Relaxed structures from a DFT study of these cases:
- a 2-atom W cluster on monolayer 1T-SnS2
- a single W adatom on monolayer 1T-SnS2
- a 3-atom W cluster on monolayer 1T-SnS2

They can include metastable forms and reference structures, such as a clean host or a free molecule. Learned potentials proposed many of the starting structures, and made any amorphous part.

A slab (S32Sn16W), relaxed in r2SCAN+rVV10:
49
Lattice="14.6212 0 0 7.3106 12.6623 0 0 0 21.4" pbc="T T F"
S 16.45 11.605 0.964
S 7.38 2.235 1.949
S 10.894 2.236 1.947
S 14.476 8.441 1.947
S 18.422 8.439 1.947
S 20.178 11.482 1.948
S 3.651 2.112 2.003
S 14.625 2.113 2.001
S 16.448 5.271 2
S 12.72 11.484 1.95
S 5.487 5.276 2.098
S 9.137 5.277 2.129
S 12.789 5.278 2.096
S 7.312 8.441 2.13
S 10.963 8.441 2.129
S 9.14 11.604 2.099
Sn 16.45 9.663 2.767
Sn 14.776 12.573 2.753
Sn 18.129 12.576 2.761
Sn 3.673 0.043 3.537
Sn 14.604 0.041 3.533
Sn 5.455 3.129 3.537
Sn 12.82 3.13 3.531
Sn 1.827 3.166 3.472
Sn 14.664 6.325 3.53
Sn 18.233 6.325 3.531
Sn 9.137 3.174 3.607
Sn 7.304 6.327 3.585
Sn 10.971 6.327 3.584
Sn 5.491 9.492 3.607
Sn 9.138 9.504 3.585
Sn 12.784 9.492 3.606
S 5.581 0.999 4.807
S 12.692 0.997 4.8
S 16.449 7.506 4.797
W 16.448 11.608 4.78
S 1.826 1.082 4.974
S 3.632 4.211 4.973
S 7.286 4.199 5.025
S 10.992 4.199 5.023
S 14.643 4.21 4.971
S 5.451 7.375 5.024
S 12.826 7.375 5.022
S 7.304 10.585 5.024
S 10.972 10.584 5.025
S 9.139 7.386 5.054
S 9.139 1.129 5.329
S 14.558 10.517 5.327
S 18.34 10.517 5.329

A slab (S32Sn16W), relaxed in PBEsol:
49
Lattice="14.5828 0 0 7.2914 12.629 0 0 0 21.3437" pbc="T T F"
S 16.407 11.576 0.992
S 7.368 2.234 1.935
S 10.86 2.234 1.934
S 14.431 8.422 1.933
S 18.38 8.421 1.934
S 12.686 11.446 1.935
S 20.126 11.445 1.934
S 3.642 2.107 1.981
S 14.586 2.107 1.98
S 16.406 5.258 1.979
S 5.477 5.265 2.074
S 9.114 5.264 2.111
S 12.752 5.266 2.072
S 7.294 8.418 2.111
S 10.935 8.418 2.111
S 9.115 11.568 2.075
Sn 16.406 9.632 2.792
Sn 14.728 12.545 2.784
Sn 18.088 12.547 2.789
Sn 3.663 0.037 3.515
Sn 14.566 0.037 3.513
Sn 5.445 3.124 3.515
Sn 12.783 3.125 3.512
Sn 1.823 3.158 3.458
Sn 14.622 6.311 3.511
Sn 18.189 6.311 3.511
Sn 9.114 3.172 3.595
Sn 7.285 6.311 3.578
Sn 10.943 6.311 3.577
Sn 5.482 9.464 3.595
Sn 9.114 9.479 3.578
Sn 12.747 9.465 3.595
S 5.588 0.984 4.784
S 12.637 0.982 4.78
S 16.405 7.509 4.778
W 16.405 11.577 4.797
S 1.821 1.077 4.965
S 3.624 4.199 4.965
S 7.263 4.188 5.024
S 10.966 4.188 5.023
S 14.603 4.199 4.963
S 5.435 7.352 5.023
S 12.794 7.353 5.022
S 7.287 10.56 5.024
S 10.941 10.56 5.024
S 9.114 7.367 5.054
S 9.114 1.126 5.331
S 14.519 10.488 5.331
S 18.292 10.487 5.331

A slab (S32Sn16W), relaxed in rev-vdW-DF2:
49
Lattice="14.7316 0 0 7.3658 12.7579 0 0 0 21.5616" pbc="T T F"
S 16.574 11.694 0.979
S 3.678 2.129 2.013
S 14.737 2.129 2.011
S 7.435 2.258 1.953
S 10.979 2.258 1.951
S 16.573 5.31 2.01
S 14.582 8.5 1.951
S 18.565 8.5 1.952
S 12.811 11.569 1.953
S 20.336 11.568 1.952
S 5.529 5.316 2.107
S 9.207 5.32 2.132
S 12.886 5.318 2.105
S 7.37 8.503 2.133
S 11.045 8.504 2.132
S 9.208 11.691 2.107
Sn 16.573 9.733 2.796
Sn 14.882 12.671 2.785
Sn 18.27 12.673 2.792
Sn 1.841 3.19 3.501
Sn 3.701 0.042 3.563
Sn 14.714 0.042 3.56
Sn 5.497 3.153 3.563
Sn 9.207 3.205 3.622
Sn 12.917 3.154 3.559
Sn 7.359 6.375 3.611
Sn 11.055 6.375 3.61
Sn 14.775 6.374 3.557
Sn 18.371 6.373 3.558
Sn 5.539 9.56 3.623
Sn 9.207 9.576 3.612
Sn 12.876 9.561 3.622
S 5.633 1.001 4.846
S 12.779 0.999 4.841
S 16.573 7.573 4.838
W 16.572 11.695 4.829
S 1.84 1.088 5.021
S 3.66 4.242 5.021
S 14.752 4.242 5.019
S 7.343 4.23 5.07
S 11.072 4.23 5.069
S 5.492 7.433 5.069
S 9.207 7.442 5.098
S 12.922 7.433 5.068
S 7.358 10.664 5.07
S 11.057 10.663 5.07
S 9.207 1.123 5.383
S 14.68 10.603 5.383
S 18.465 10.603 5.383

A slab (S32Sn16W2), relaxed in r2SCAN+rVV10:
50
Lattice="14.6212 0 0 7.3106 12.6623 0 0 0 21.4" pbc="T T F"
S 16.673 11.402 0.477
S 10.932 2.189 1.48
S 14.458 8.476 1.831
S 18.393 8.454 1.831
S 10.991 8.764 1.826
S 7.242 2.361 1.875
S 9.159 5.432 1.861
S 7.381 8.517 1.923
S 12.756 11.725 1.944
S 16.391 5.317 2.01
S 5.404 5.415 1.966
S 12.804 5.358 2.038
S 9.083 11.777 2.05
S 3.568 2.241 2.063
S 20.168 11.688 2.062
Sn 17.81 12.641 2.223
S 14.461 2.182 2.29
Sn 16.411 9.856 2.391
Sn 10.986 6.661 3.069
Sn 7.182 0.29 3.179
Sn 9.28 3.263 3.313
Sn 5.555 9.514 3.335
Sn 7.302 6.38 3.41
Sn 9.152 9.624 3.425
Sn 3.622 0.155 3.501
Sn 5.441 3.36 3.479
Sn 18.194 6.444 3.489
Sn 12.844 9.639 3.459
Sn 14.624 0.074 3.641
Sn 16.38 3.293 3.61
Sn 14.678 6.425 3.551
Sn 12.6 3.289 3.729
W 16.452 11.624 4.556
S 9.257 7.411 4.783
S 12.704 7.473 4.829
S 16.46 7.575 4.81
S 5.537 1.181 4.872
S 7.185 4.421 4.929
S 5.515 7.52 4.863
S 7.339 10.547 4.945
S 10.981 10.659 4.904
S 3.643 4.334 4.974
S 1.861 1.128 5.061
S 14.658 4.403 5.078
S 18.374 10.48 5.129
S 14.593 10.553 5.207
S 13.07 0.937 5.638
S 9.378 0.983 5.681
W 18.553 12.464 6.255
S 18.503 12.088 8.334

A slab (S32Sn16W2), relaxed in PBEsol:
50
Lattice="14.5828 0 0 7.2914 12.629 0 0 0 21.3437" pbc="T T F"
S 16.574 11.371 0.543
S 10.903 2.188 1.551
S 14.403 8.447 1.809
S 18.359 8.425 1.79
S 10.964 8.742 1.809
S 7.261 2.356 1.895
S 5.412 5.388 1.944
S 9.146 5.384 1.883
S 7.371 8.486 1.896
S 12.715 11.689 1.92
S 3.564 2.234 2.035
S 12.773 5.336 2.006
S 16.359 5.299 1.969
S 9.057 11.744 2.014
S 20.107 11.657 2.027
S 14.415 2.192 2.253
Sn 17.754 12.589 2.272
Sn 16.369 9.778 2.461
Sn 10.963 6.642 3.068
Sn 7.172 0.258 3.168
Sn 5.546 9.485 3.312
Sn 9.239 3.247 3.402
Sn 7.293 6.364 3.403
Sn 18.158 6.42 3.448
Sn 9.124 9.601 3.412
Sn 3.611 0.153 3.48
Sn 5.431 3.337 3.47
Sn 14.634 6.406 3.506
Sn 12.799 9.609 3.453
Sn 14.586 0.078 3.597
Sn 16.337 3.288 3.583
Sn 12.563 3.277 3.714
W 16.404 11.581 4.584
S 16.422 7.605 4.739
S 9.23 7.403 4.785
S 12.665 7.437 4.827
S 5.521 1.165 4.864
S 7.161 4.414 4.947
S 5.501 7.496 4.852
S 7.306 10.533 4.93
S 10.937 10.637 4.9
S 1.846 1.128 5.039
S 3.636 4.329 4.959
S 14.638 4.416 5.061
S 18.33 10.452 5.138
S 14.536 10.521 5.221
S 13.029 0.976 5.593
S 9.345 0.99 5.66
W 18.515 12.455 6.231
S 18.495 12.123 8.32

A slab (S32Sn16W2), relaxed in rev-vdW-DF2:
50
Lattice="14.7316 0 0 7.3658 12.7579 0 0 0 21.5616" pbc="T T F"
S 16.783 11.488 0.498
S 11.02 2.212 1.509
S 14.565 8.529 1.835
S 18.532 8.504 1.827
S 11.076 8.828 1.828
S 7.296 2.386 1.885
S 9.226 5.469 1.871
S 7.444 8.574 1.919
S 12.844 11.816 1.94
S 16.515 5.357 2.028
S 5.446 5.453 1.98
S 9.155 11.865 2.048
S 3.592 2.262 2.075
S 12.904 5.385 2.062
S 20.326 11.776 2.051
Sn 17.949 12.735 2.248
S 14.569 2.209 2.3
Sn 16.534 9.915 2.427
Sn 11.07 6.712 3.091
Sn 7.238 0.285 3.188
Sn 5.602 9.58 3.338
Sn 9.338 3.287 3.352
Sn 7.36 6.428 3.437
Sn 9.222 9.697 3.446
Sn 3.649 0.157 3.525
Sn 5.481 3.383 3.512
Sn 18.332 6.493 3.519
Sn 12.938 9.712 3.478
Sn 16.503 3.321 3.645
Sn 14.789 6.475 3.589
Sn 14.739 0.073 3.65
Sn 12.7 3.306 3.781
W 16.573 11.714 4.59
S 9.328 7.469 4.826
S 16.588 7.65 4.849
S 5.584 1.18 4.911
S 12.795 7.531 4.879
S 5.562 7.583 4.905
S 11.06 10.743 4.947
S 3.674 4.367 5.028
S 7.237 4.46 4.985
S 7.389 10.629 4.98
S 1.87 1.131 5.105
S 14.777 4.445 5.139
S 18.498 10.562 5.166
S 14.724 10.637 5.258
S 13.167 0.937 5.697
S 9.455 0.998 5.69
W 18.69 12.563 6.287
S 18.625 12.194 8.378

A slab (S32Sn16W3), relaxed in r2SCAN+rVV10:
51
Lattice="14.6212 0 0 7.3106 12.6623 0 0 0 21.4" pbc="T T F"
S 16.782 11.447 0.292
S 11.01 2.311 1.4
S 14.56 8.344 1.791
S 18.324 8.433 1.84
S 7.52 8.468 1.775
S 7.218 2.429 1.892
S 9.22 5.42 1.902
S 11.079 8.797 1.88
S 20.231 11.781 1.937
S 12.631 11.903 1.872
S 12.804 5.324 2.01
S 5.429 5.443 2.003
Sn 10.543 0.079 2.086
S 9.063 11.843 2.058
S 3.538 2.336 2.163
S 16.449 5.417 2.188
Sn 16.337 9.974 2.187
S 14.512 2.213 2.356
Sn 5.675 9.513 3.003
Sn 11.02 6.687 3.11
Sn 7.085 0.327 3.159
Sn 9.277 3.228 3.32
Sn 7.371 6.397 3.4
Sn 9.213 9.67 3.394
Sn 3.596 0.178 3.531
Sn 5.456 3.392 3.544
Sn 14.564 6.422 3.518
Sn 18.312 6.482 3.572
Sn 12.897 9.736 3.583
Sn 14.618 0.085 3.697
Sn 12.573 3.273 3.674
Sn 16.4 3.327 3.753
W 16.498 11.746 4.386
S 18.454 10.556 4.635
S 9.251 7.472 4.78
S 5.585 7.663 4.779
S 7.278 10.478 4.815
S 5.513 1.208 4.925
S 12.671 7.322 4.903
S 7.225 4.467 4.952
S 10.838 10.749 4.982
S 1.837 1.16 5.136
S 3.698 4.404 5.084
S 14.684 4.505 5.132
S 16.584 7.586 5.196
S 14.844 10.604 5.621
S 12.937 0.616 5.733
S 9.363 0.961 5.822
W 16.868 9.732 6.055
W 18.346 12.181 6.236
S 17.607 10.81 7.984

A slab (S32Sn16W3), relaxed in PBEsol:
51
Lattice="14.5828 0 0 7.2914 12.629 0 0 0 21.3437" pbc="T T F"
S 16.754 11.408 0.275
S 10.989 2.326 1.43
S 7.52 8.43 1.743
S 14.507 8.316 1.789
S 18.267 8.397 1.825
S 7.208 2.434 1.887
S 9.199 5.387 1.901
S 11.056 8.775 1.861
S 20.18 11.76 1.908
S 12.589 11.862 1.858
S 12.77 5.292 2.007
S 5.413 5.431 1.995
S 9.037 11.812 2.031
Sn 10.51 0.079 2.082
S 3.529 2.331 2.147
S 16.409 5.404 2.184
Sn 16.289 9.948 2.184
S 14.471 2.217 2.34
Sn 5.668 9.483 2.962
Sn 7.062 0.325 3.146
Sn 10.992 6.667 3.106
Sn 9.248 3.211 3.352
Sn 7.356 6.38 3.392
Sn 9.187 9.643 3.377
Sn 3.584 0.177 3.522
Sn 5.44 3.382 3.538
Sn 14.518 6.399 3.515
Sn 18.269 6.464 3.578
Sn 12.86 9.709 3.574
Sn 14.584 0.084 3.673
Sn 12.541 3.253 3.693
Sn 16.356 3.318 3.749
W 16.45 11.719 4.358
S 18.402 10.529 4.607
S 9.231 7.459 4.779
S 5.583 7.66 4.771
S 7.243 10.445 4.8
S 5.497 1.202 4.922
S 12.63 7.305 4.907
S 7.205 4.458 4.96
S 10.8 10.721 4.979
S 1.831 1.15 5.133
S 3.69 4.389 5.092
S 14.644 4.5 5.144
S 16.55 7.565 5.218
S 14.805 10.573 5.579
S 12.908 0.625 5.701
S 9.342 0.974 5.766
W 16.829 9.708 6.036
W 18.302 12.159 6.198
S 17.548 10.813 7.952

A slab (S32Sn16W3), relaxed in rev-vdW-DF2:
51
Lattice="14.7316 0 0 7.3658 12.7579 0 0 0 21.5616" pbc="T T F"
S 16.863 11.516 0.357
S 11.079 2.313 1.444
S 14.677 8.373 1.727
S 7.581 8.528 1.755
S 12.842 5.311 1.889
S 9.253 5.431 1.907
S 18.447 8.492 1.895
S 11.155 8.868 1.853
S 20.363 11.873 1.924
S 12.723 12.013 1.884
S 7.291 2.435 1.963
S 5.462 5.486 2.044
S 9.142 11.931 2.032
Sn 10.593 0.064 2.153
S 3.577 2.359 2.177
S 16.625 5.471 2.182
S 14.644 2.238 2.306
Sn 16.425 10.027 2.275
Sn 5.734 9.588 3
Sn 11.075 6.731 3.069
Sn 7.125 0.301 3.236
Sn 9.308 3.274 3.438
Sn 14.582 6.38 3.368
Sn 7.422 6.459 3.432
Sn 9.283 9.745 3.397
Sn 3.623 0.176 3.556
Sn 12.638 3.242 3.62
Sn 5.494 3.415 3.599
Sn 12.995 9.787 3.612
Sn 14.744 0.093 3.659
Sn 18.463 6.546 3.653
Sn 16.529 3.361 3.764
W 16.615 11.829 4.479
S 18.602 10.653 4.7
S 9.323 7.538 4.798
S 5.665 7.748 4.834
S 7.318 10.576 4.83
S 12.733 7.269 4.878
S 5.532 1.219 5
S 7.282 4.515 5.023
S 10.887 10.835 5.022
S 14.818 4.598 5.119
S 1.835 1.172 5.158
S 3.726 4.441 5.152
S 16.858 7.693 5.452
S 13.04 0.678 5.731
S 15.013 10.709 5.816
S 9.445 0.99 5.863
W 17.06 9.836 6.195
W 18.524 12.326 6.273
S 17.87 10.979 8.08
